Relaxed structures from a DFT study of an O vacancy near the interface of amorphous Al2O3 on amorphous In3GaZn2O8

They can include metastable forms and reference structures, such as a clean host or a free molecule. Learned potentials proposed many of the starting structures, and made any amorphous part.

A periodic cell (Al104Ga20In60O315Zn40), relaxed in HSE06:
539
Lattice="11 11 0 -11 11 0 0 0 26.1985" pbc="T T T"
O 7.552 9.477 0.247
O 0.311 10.085 0.209
O 0.364 21.063 0.185
O -3.558 9.421 0.291
In -2.729 3.513 0.382
In -2.7 14.457 0.451
O -5.484 7.113 0.585
O 5.526 7.205 0.583
Zn -7.213 11.303 0.614
In 2.59 3.756 0.68
Zn -4.663 10.998 0.652
In 2.576 14.755 0.651
Zn 6.924 11.235 0.795
Zn 3.591 11.353 0.763
O -1.763 5.171 1.019
O -1.783 16.159 1.034
In 3.45 7.486 1.08
O 1.305 7.726 1.121
In -1.682 9.128 1.099
Ga 5.733 16.251 1.062
Ga -5.244 16.367 1.083
In 3.463 18.455 1.102
O 1.316 18.708 1.133
In -1.605 20.092 1.089
O 5.991 14.201 1.157
O -4.955 14.326 1.152
O 3.877 5.245 1.415
In 0.087 6.033 1.409
O 3.86 16.203 1.433
In 0.095 17.01 1.421
Zn 0.07 2.405 1.607
Zn 0.109 13.391 1.633
O -1.801 2.252 1.704
O -7.691 9.675 1.703
O 3.272 9.684 1.739
O -1.754 13.211 1.743
Zn 1.331 9.722 1.946
Zn -9.62 9.76 1.927
O -7.643 13.018 1.882
O 3.303 13.037 1.921
O 1.073 3.95 2.273
O 1.059 14.979 2.273
O -1.533 7.489 2.397
O 5.876 11.123 2.429
O -1.509 18.479 2.402
O -5.192 11.109 2.515
O 8.886 10.491 2.586
O -10.112 11.793 2.557
O 0.892 11.778 2.597
Zn -2.53 5.724 2.728
O -2.115 10.456 2.658
In -5.595 13.155 2.732
O -4.468 5.661 2.757
In 5.364 13.114 2.782
O -4.455 16.737 2.772
Zn -2.515 16.725 2.755
O -7.069 7.267 3.147
O 3.904 7.283 3.131
Zn 4.135 5.188 3.424
Ga -8.613 12.537 3.445
Zn 4.137 16.164 3.43
Zn -2.109 2.699 3.538
Ga -0.641 11.067 3.536
Ga 10.36 11.08 3.503
Ga 2.375 12.533 3.491
O 0.579 6.489 3.592
O 0.286 9.421 3.647
In 4.269 9.439 3.573
In -6.721 9.458 3.563
Zn -2.084 13.685 3.567
O 0.594 17.494 3.611
O 0.288 20.438 3.623
O -3.819 12.965 3.933
O -1.546 4.485 4.016
O 7.177 12.952 3.951
O -1.54 15.482 4.031
Ga -0.787 7.727 4.106
Ga -0.763 18.737 4.111
O -4.854 8.921 4.205
O 6.143 8.939 4.207
In -3.722 10.687 4.163
In 7.276 10.699 4.158
O -6.236 14.513 4.152
O 4.746 14.494 4.186
In 0.665 4.425 4.302
Zn 2.317 7.103 4.287
O -7.532 11.308 4.316
O 3.559 11.346 4.29
In 0.673 15.434 4.315
Zn 2.34 18.096 4.298
O -0.943 1.47 4.612
In -4.563 6.899 4.59
In 6.46 6.922 4.612
O -0.93 12.459 4.647
O 2.684 5.271 4.833
O 2.689 16.261 4.845
O 1.797 2.578 4.862
O 1.789 13.575 4.892
O -2.448 7.128 4.996
O -2.429 18.141 4.996
O -8.034 8.683 5.236
O 2.955 8.691 5.234
Zn 1.196 9.472 5.406
Zn 1.223 20.495 5.378
O -2.176 10.162 5.629
O 8.833 10.167 5.596
In -4.676 13.883 5.602
In 6.323 13.879 5.618
O -4.131 4.99 5.684
O -4.12 15.997 5.685
O -0.155 8.083 5.888
O -0.137 19.105 5.891
Zn -6.667 11.508 6.036
O -4.645 11.497 5.987
O 6.368 11.495 6
In -2.026 4.973 6.05
Zn 4.348 11.505 6.052
In -2.019 15.968 6.066
In 3.121 3.881 6.217
In 3.126 14.878 6.236
O 0.124 4.852 6.276
O -5.817 6.932 6.281
O 5.178 6.935 6.274
O 0.129 15.855 6.288
Zn 1.175 1.589 6.5
In -1.835 12.034 6.508
In 9.166 12.041 6.484
Zn 1.164 12.591 6.529
O -6.471 13.398 6.595
O 4.53 13.39 6.617
O -2.874 2.941 6.751
In -2.112 8.391 6.841
O -2.88 13.938 6.751
In -2.095 19.404 6.836
O -9.829 10.656 6.87
O 1.162 10.654 6.88
Zn 0.383 6.566 7.064
In 3.896 8.249 7.121
In -7.095 8.253 7.122
Zn 0.392 17.576 7.061
Zn -5.131 5.461 7.318
Zn -5.133 16.46 7.311
O -0.386 2.032 7.478
O -0.397 13.042 7.502
O -1.645 6.401 7.639
O -6.67 10.288 7.601
O 4.331 10.279 7.602
O -1.637 17.41 7.64
O 2.136 2.814 7.743
O 2.134 13.813 7.762
O 1.79 7.756 7.864
O 1.795 18.757 7.868
O -3.815 8.737 7.978
O 7.194 8.733 7.963
In 6.456 10.748 8.003
In -4.55 10.753 7.995
O 4.175 4.706 8.078
O 4.175 15.703 8.086
Ga 0.936 9.462 8.231
Ga 0.941 20.463 8.218
O -2.634 11.553 8.417
O 8.375 11.551 8.401
In -6.987 13.527 8.691
In 4.013 13.519 8.706
O -0.811 9.127 8.79
In 7.783 13.764 8.847
O -0.808 20.133 8.789
O -4.174 4.807 8.925
O -5.04 12.709 8.924
O 5.963 12.702 8.936
In -3.219 13.771 8.851
O -4.171 15.816 8.92
In 0.374 2.99 9.101
In 0.371 13.994 9.122
Zn -2.363 5.581 9.248
O -6.622 8.023 9.222
O 4.381 8.012 9.215
Zn -2.356 16.587 9.249
O -1.56 3.825 9.708
O -1.565 14.83 9.721
Zn 2.261 7.507 9.816
O -9.164 9.64 9.831
O 1.84 9.632 9.838
In -7.031 10.093 9.849
Zn 2.265 18.508 9.816
In -4.447 8.142 9.871
In 6.558 8.129 9.853
In 3.976 10.082 9.852
In 4.804 5.21 10.042
O 3.296 12.038 9.98
O -7.709 12.053 9.978
In 4.805 16.207 10.048
O -4.923 10.171 10.179
O 6.086 10.153 10.172
In -1.736 11.091 10.21
In 9.269 11.084 10.194
O -0.112 1.295 10.333
Ga -0.864 8.051 10.341
O -0.107 12.288 10.34
Ga -0.859 19.055 10.341
O 1.796 3.763 10.385
O -2.509 7.188 10.406
O 1.792 14.768 10.401
O -2.505 18.191 10.407
O 0.512 6.912 10.635
O 0.514 17.917 10.64
Zn -9.459 11.432 10.661
Zn 1.548 11.429 10.667
O -6.399 14.261 10.706
O 4.595 14.258 10.717
Zn -5.052 12.647 10.925
O -3.036 12.682 10.897
Zn 5.952 12.651 10.934
O 7.968 12.673 10.889
O 3.193 6.317 11.048
O -5.012 6.511 11.134
O 5.99 6.512 11.131
O 3.191 17.316 11.051
O -1.177 9.51 11.523
O -1.172 20.513 11.522
Ga -8.032 13.81 11.56
Ga 2.963 13.819 11.575
In 1.4 5.328 11.841
In -1.792 2.974 11.87
In -1.802 13.982 11.887
In 1.393 16.336 11.854
O -7.291 9.534 12.015
O 3.715 9.531 12.017
Zn -3.16 6.408 12.152
Zn -3.161 17.418 12.155
In -6.539 7.484 12.287
In 4.464 7.48 12.289
O -8.904 12.346 12.304
O 2.099 12.349 12.31
O -0.167 3.999 12.425
O -0.172 15 12.443
O -3.063 4.542 12.611
O -3.06 15.556 12.631
O -4.796 8.546 12.724
O 6.205 8.539 12.736
O -5.66 12.223 12.693
O 5.348 12.216 12.697
O 2.889 4.133 12.839
Zn -5.496 10.335 12.794
Zn 5.507 10.329 12.804
O 2.883 15.141 12.852
O -0.981 1.418 13.309
Ga -1.099 8.968 13.307
O -0.981 12.417 13.312
Ga -1.098 19.973 13.307
O -2.329 7.588 13.509
O -2.325 18.592 13.513
Ga 0.839 1.456 13.598
Ga 0.839 12.455 13.604
O 0.605 8.394 13.747
In -8.549 9.45 13.662
In 2.452 9.445 13.661
O 0.605 19.398 13.752
O 0.865 5.684 13.995
O 3.396 7.526 14.01
O 0.857 16.686 14.007
O 3.395 18.53 14.01
Al -0.056 4.228 14.148
Ga -5.107 13.037 14.214
Ga 5.897 13.034 14.219
Al -0.055 15.224 14.168
Al -3.488 4.211 14.29
O -5.334 14.881 14.261
O 5.671 14.878 14.252
Al -3.496 15.213 14.302
Zn 3.834 4.476 14.379
Zn 3.842 15.472 14.383
O -3.301 13.415 14.467
O 7.701 13.414 14.472
In -3.896 8.513 14.597
In 7.106 8.512 14.606
O -9.65 10.972 14.567
O 1.346 10.964 14.565
O 0.932 2.899 14.736
O -4.658 10.462 14.684
O 6.346 10.461 14.691
O 0.933 13.891 14.748
O -1.59 9.94 14.826
O 9.409 9.943 14.828
Al 0.729 7.092 14.95
O -1.566 4.498 15.027
Al 0.727 18.097 14.956
O -1.561 15.487 15.065
In -1.862 12.085 15.214
In 9.138 12.086 15.214
O -3.734 5.692 15.365
O -3.732 16.693 15.376
O -7.957 9.38 15.732
O 3.042 9.376 15.731
O 4.036 5.769 15.917
Al -2.041 5.963 15.95
O -0.814 7.257 15.861
Al -7.379 7.629 15.855
Al 3.62 7.63 15.858
O -5.76 12.573 15.938
O 5.244 12.573 15.942
O 4.037 16.767 15.914
O -0.815 18.261 15.869
O -5.394 7.678 15.951
O 5.605 7.679 15.957
Al -2.042 16.969 15.966
O 1.902 6.873 16.215
O 1.904 17.874 16.217
O 3 3.53 16.29
Al -1.25 8.965 16.303
Al -9.191 10.536 16.271
Al 1.807 10.528 16.27
Al -4.859 11.066 16.3
Al 6.144 11.066 16.308
O 3.003 14.526 16.293
Al -1.253 19.97 16.307
Al -5.245 5.854 16.401
Al 5.752 5.857 16.406
Al 1.211 2.653 16.493
Al 1.214 13.644 16.51
O -2.939 8.482 16.62
O 8.06 8.481 16.626
O -0.624 2.077 16.681
Al 2.37 5.196 16.711
O -0.625 13.069 16.688
Al 2.366 16.191 16.702
O -3.18 11.413 16.793
O 7.825 11.411 16.8
O 0.27 9.726 16.94
O 2.041 12.144 16.889
O -8.97 12.155 16.893
O 0.27 20.732 16.937
Al -6.469 13.873 16.96
Al 4.533 13.869 16.966
O 0.637 15.319 17.043
O 0.642 4.316 17.056
O -5.28 15.187 17.236
O 5.726 15.184 17.233
Al -1.232 3.583 17.407
O -5.517 9.851 17.397
O 5.481 9.851 17.402
Al -1.235 14.592 17.385
O -2.119 5.164 17.531
Al -4.478 8.279 17.489
Al 6.519 8.282 17.497
O -2.121 16.175 17.55
O -2.971 13.901 17.827
O 8.033 13.894 17.842
O -7.172 7.759 17.861
O 3.828 7.76 17.871
O -4.39 6.414 17.966
O -4.395 17.418 17.972
Al -3.742 4.467 18.114
Al -3.747 15.471 18.116
O -8.43 10.275 18.217
O 2.57 10.269 18.228
Al -6.938 9.414 18.331
Al 4.066 9.414 18.347
Al -3.101 12.247 18.344
Al 7.904 12.239 18.354
O 2.529 5.32 18.463
O -6.813 13.044 18.458
O 4.191 13.039 18.462
O 2.522 16.313 18.453
Al 0.812 9.638 18.68
Al 2.529 12.144 18.72
Al -8.475 12.151 18.717
Al 0.812 20.636 18.672
O 1.415 2.588 18.84
O 1.412 13.585 18.811
Al 2.677 17.975 18.942
Al 2.684 6.98 18.962
Al 1.082 4.389 19.085
Al 1.075 15.385 19.078
O -0.814 3.51 19.198
O 1.302 8.018 19.169
O -4.206 8.557 19.243
O -4.551 11.633 19.166
O 6.454 11.623 19.171
O -0.815 14.512 19.181
O 1.303 19.02 19.164
O 6.795 8.562 19.251
O -0.87 9.116 19.286
O -0.868 20.114 19.28
O -1.694 11.908 19.366
O 9.317 11.905 19.372
O 0.014 16.775 19.449
O 0.015 5.774 19.453
Al -0.133 12.871 19.535
Al -0.127 1.87 19.555
O -10.233 11.219 19.573
O 0.754 11.224 19.57
Al -3.811 6.828 19.691
Al -3.815 17.834 19.695
O -3.52 4.769 19.869
Al -0.362 7.461 19.913
O -3.532 15.764 19.872
Al -0.363 18.459 19.911
Al -1.586 5.063 19.963
O -2.101 6.83 20.036
Al -5.947 12.573 19.967
Al 5.055 12.561 19.973
Al -1.592 16.061 19.95
O -2.104 17.83 20.035
O -6.503 9.394 20.125
O 4.503 9.392 20.14
Al -4.652 10.018 20.278
Al 6.352 10.021 20.293
Al -1.549 10.382 20.265
Al 9.465 10.377 20.27
O -7.672 11.91 20.406
O 3.334 11.9 20.405
O 3.403 17.798 20.535
O 3.405 6.814 20.561
O 1.806 4.35 20.914
O -5.096 6.418 20.869
O 5.9 6.423 20.872
O 1.795 15.335 20.902
O -5.134 13.869 20.979
O 5.897 13.86 20.958
O -3.064 10.244 21.062
O 7.95 10.241 21.065
O 0.417 1.913 21.297
Al -6.209 7.794 21.271
Al 4.799 7.803 21.304
O 0.406 12.928 21.278
Al -4.892 15.669 21.312
Al 6.107 15.661 21.31
O -5.464 11.402 21.385
O 5.548 11.395 21.394
Al -7.217 10.514 21.477
Al 3.752 10.497 21.491
Al -10.063 11.201 21.465
Al 0.9 11.219 21.476
O -1.182 4.656 21.643
O 0.118 7.455 21.625
O -8.928 9.849 21.571
O 2.024 9.864 21.557
O -1.204 15.654 21.633
Al 2.912 16.514 21.629
O 0.126 18.447 21.622
Al 2.908 5.537 21.656
O 10.395 10.421 21.746
O -0.641 10.437 21.753
O -4.876 8.829 21.93
O 6.144 8.824 21.963
Al 1.339 3.125 22.087
Al 1.329 14.125 22.092
O 4.316 4.602 22.223
O 4.326 15.578 22.183
Al -4.551 12.715 22.315
Al 6.483 12.716 22.292
Al 1.649 8.197 22.393
Al 1.673 19.161 22.391
Al 0.088 5.786 22.532
Al 0.071 16.772 22.519
O -7.407 8.249 22.575
O 3.584 8.355 22.564
Al -3.499 9.601 22.642
Al 7.528 9.607 22.652
O -2.896 13.318 22.709
O 8.147 13.299 22.691
O -3.84 4.848 22.814
O 1.86 6.354 22.812
O -3.854 15.886 22.817
O 1.853 17.308 22.798
Al -2.206 4.084 22.97
O -8.28 13.412 23.004
O 2.714 13.444 23.017
Al -2.216 15.12 22.991
O 0.636 4.079 23.341
O -7.022 10.918 23.312
O 3.938 10.958 23.295
O 0.583 15.064 23.337
Al -0.626 10.022 23.446
O 0.959 11.447 23.449
Al -0.573 21.005 23.44
O -2.095 8.917 23.475
O -10.003 11.405 23.457
Al -6.924 14.411 23.504
Al 4.11 14.418 23.511
O -2.055 19.922 23.464
O -4.021 11.099 23.578
O 7.015 11.111 23.569
O -5.479 13.41 23.709
O 5.551 13.393 23.68
O -1.187 5.92 23.777
O -1.232 16.911 23.756
O 0.674 8.832 23.862
Al -8.368 11.853 23.868
Al 2.599 11.886 23.883
O 0.71 19.797 23.858
O 4.966 6.532 24.008
O -6.049 6.359 24.079
Al -4.488 5.719 24.228
Al -6.909 7.827 24.192
Al 4.09 7.985 24.196
Al -4.503 16.838 24.178
Al 5.379 10.863 24.334
Al -2.562 12.502 24.271
Al 8.503 12.48 24.251
Al -1.798 7.395 24.416
Al -5.618 10.734 24.392
Al -1.793 18.405 24.41
O -1.668 3.372 24.592
O -1.244 11.343 24.576
O 9.81 11.324 24.567
O -1.703 14.376 24.621
O -5.623 8.998 24.724
O -3.484 7.065 24.829
O 5.343 9.157 24.809
O -3.494 18.156 24.821
Al 0.064 3.843 24.967
Al 0.037 14.836 24.971
O 2.766 8.096 25.335
O -7 14.443 25.298
O 3.984 14.4 25.295
O 2.785 19.018 25.338
Al 0.529 0.599 25.354
Al 0.482 11.608 25.355
Al -5.223 13.968 25.517
O -4.475 15.68 25.515
O -4.434 4.563 25.565
Al 0.951 8.442 25.625
O -8.624 11.648 25.554
O 2.308 11.629 25.556
O 7.442 12.794 25.648
O -3.701 12.888 25.602
Al 5.675 13.619 25.59
Al 0.987 19.397 25.622
O 0.441 2.315 25.843
O -0.82 7.826 25.807
Al -4.503 8.139 25.796
Al 6.504 8.254 25.801
O 5.166 11.794 25.831
O -0.784 18.787 25.794
O 0.41 13.321 25.859
O 1.009 4.926 25.992
O 0.99 15.926 25.979
